Relaxed structures from a DFT study of CH2C(N)N adsorbed on Ni/Si-terminated NiSi(111)

They can include metastable forms and reference structures, such as a clean host or a free molecule. Learned potentials proposed many of the starting structures, and made any amorphous part.

A slab (C2H2N2Ni42Si48), relaxed in rev-vdW-DF2 with the first 51 atoms held:
96
Lattice="12.2077 0 0 -3.6401 9.4845 0 0 0 25" pbc="T T F"
Si 10.925 0.632 6
Si 5.643 3.794 6
Si 0.36 6.955 6
Ni 10.224 2.833 6.214
Ni 4.942 5.995 6.214
Ni -0.341 9.156 6.214
Si 5.426 0.475 6.349
Si 0.144 3.637 6.349
Si 7.069 6.798 6.349
Si 1.746 1.488 6.425
Si 8.671 4.65 6.425
Si 3.389 7.811 6.425
Ni 3.874 2.291 6.56
Ni -1.409 5.453 6.56
Ni 5.516 8.614 6.56
Si 8.455 1.331 6.774
Si 3.172 4.492 6.774
Si -2.11 7.654 6.774
Ni 6.365 2.25 7.511
Ni 1.083 5.412 7.511
Ni 8.008 8.573 7.511
Ni -0.119 1.743 7.78
Ni 6.806 4.905 7.78
Ni 1.523 8.066 7.78
Si 9.998 2.662 8.517
Si 4.716 5.824 8.517
Si -0.567 8.985 8.517
Ni 2.372 1.702 8.731
Ni 9.297 4.863 8.731
Ni 4.015 8.025 8.731
Si 6.102 0.357 8.942
Si 4.499 2.505 8.866
Si 0.82 3.518 8.942
Si -0.783 5.667 8.866
Si 7.745 6.68 8.942
Si 6.142 8.828 8.866
Ni 8.229 1.16 9.077
Ni 2.947 4.321 9.077
Ni -2.336 7.483 9.077
Si 0.603 0.2 9.291
Si 7.528 3.361 9.291
Si 2.246 6.522 9.291
Ni 10.721 1.119 10.028
Ni 5.438 4.28 10.028
Ni 0.156 7.441 10.028
Ni 4.236 0.612 10.296
Ni -1.046 3.773 10.296
Ni 5.879 6.934 10.296
Si 2.147 1.531 11.033
Si 9.072 4.692 11.033
Si 3.789 7.854 11.033
Ni 6.719 0.571 11.233
Ni 1.418 3.727 11.25
Ni 8.375 6.891 11.27
Si 8.855 1.369 11.406
Si 3.559 4.546 11.413
Si -1.686 7.686 11.426
Si 6.875 8.708 11.377
Si 5.131 2.4 11.489
Si -0.104 5.54 11.484
Ni 0.416 0.016 11.585
Ni 7.292 3.164 11.563
Ni 2.031 6.376 11.63
Si -0.355 2.224 11.821
Si 6.623 5.374 11.764
Si 1.318 8.562 11.79
Ni 2.891 0.012 12.571
Ni 4.504 6.308 12.556
Ni 5.034 8.862 12.637
Ni 9.677 3.091 12.715
Ni 3.229 2.673 12.85
Ni -1.978 5.782 12.855
Si 6.362 0.643 13.513
Si 1.201 3.435 13.642
Ni 7.441 8.826 13.598
Ni 0.43 5.734 13.723
Si 8.214 6.561 13.666
Ni 5.631 2.717 13.752
Si 0.972 0.108 13.943
Si 7.786 3.429 13.918
Ni 6.357 5.103 13.944
Si 9.488 1.005 14.045
Ni -0.566 1.862 14.027
Si 4.158 4.48 14.046
Si -1.036 7.609 14.043
Ni 1.176 8.401 14.024
Si 2.581 6.287 14.086
Si 5.909 7.281 14.188
Si -1.093 4.114 14.294
Si 4.043 1.095 14.38
N 7.78 0.182 14.552
N 2.765 7.808 14.984
C 3.915 8.468 15.197
C 5.039 7.8 15.859
H 5.704 8.474 16.413
H 4.728 6.937 16.458

A slab (C2H2N2Ni42Si48), relaxed in rev-vdW-DF2 with the first 51 atoms held:
96
Lattice="12.2077 0 0 -3.6401 9.4845 0 0 0 25" pbc="T T F"
Si 10.925 0.632 6
Si 5.643 3.794 6
Si 0.36 6.955 6
Ni 10.224 2.833 6.214
Ni 4.942 5.995 6.214
Ni -0.341 9.156 6.214
Si 5.426 0.475 6.349
Si 0.144 3.637 6.349
Si 7.069 6.798 6.349
Si 1.746 1.488 6.425
Si 8.671 4.65 6.425
Si 3.389 7.811 6.425
Ni 3.874 2.291 6.56
Ni -1.409 5.453 6.56
Ni 5.516 8.614 6.56
Si 8.455 1.331 6.774
Si 3.172 4.492 6.774
Si -2.11 7.654 6.774
Ni 6.365 2.25 7.511
Ni 1.083 5.412 7.511
Ni 8.008 8.573 7.511
Ni -0.119 1.743 7.78
Ni 6.806 4.905 7.78
Ni 1.523 8.066 7.78
Si 9.998 2.662 8.517
Si 4.716 5.824 8.517
Si -0.567 8.985 8.517
Ni 2.372 1.702 8.731
Ni 9.297 4.863 8.731
Ni 4.015 8.025 8.731
Si 6.102 0.357 8.942
Si 4.499 2.505 8.866
Si 0.82 3.518 8.942
Si -0.783 5.667 8.866
Si 7.745 6.68 8.942
Si 6.142 8.828 8.866
Ni 8.229 1.16 9.077
Ni 2.947 4.321 9.077
Ni -2.336 7.483 9.077
Si 0.603 0.2 9.291
Si 7.528 3.361 9.291
Si 2.246 6.522 9.291
Ni 10.721 1.119 10.028
Ni 5.438 4.28 10.028
Ni 0.156 7.441 10.028
Ni 4.236 0.612 10.296
Ni -1.046 3.773 10.296
Ni 5.879 6.934 10.296
Si 2.147 1.531 11.033
Si 9.072 4.692 11.033
Si 3.789 7.854 11.033
Ni 1.439 3.729 11.243
Ni 6.673 0.561 11.314
Ni 8.355 6.882 11.258
Si 8.84 1.355 11.379
Si 5.174 2.392 11.443
Si 3.578 4.509 11.42
Si -0.115 5.537 11.448
Si -1.706 7.652 11.416
Si 6.839 8.704 11.443
Ni 0.395 -0.001 11.581
Ni 7.314 3.169 11.561
Ni 2.036 6.338 11.62
Si -0.305 2.222 11.784
Si 6.607 5.38 11.769
Si 1.316 8.524 11.813
Ni 9.781 3.137 12.543
Ni 4.485 6.285 12.568
Ni -0.799 9.432 12.571
Ni 4.942 8.934 12.719
Ni 3.307 2.593 12.824
Ni -2.003 5.758 12.844
Si 1.271 3.376 13.633
Ni 0.427 5.609 13.648
Ni 5.77 2.62 13.688
Si 8.157 6.613 13.663
Ni 7.357 8.819 13.685
Si 0.924 0.033 13.944
Si 9.558 1.192 13.913
Si 7.92 3.362 13.893
Si 4.414 0.883 13.979
Ni -0.493 1.841 13.982
Si 4.237 4.358 14.03
Ni 6.417 5.067 13.951
Si 2.578 6.095 14.049
Si -1.115 7.511 14.047
Ni 1.045 8.156 14.019
Si 7.095 0.844 14.122
Si -1.091 4.047 14.257
Si 5.729 7.294 14.268
N 2.55 7.5 15.053
N 7.286 0.008 15.589
C 3.582 8.182 15.614
C 4.809 7.428 16.005
H 4.62 6.411 16.379
H 5.432 8 16.704
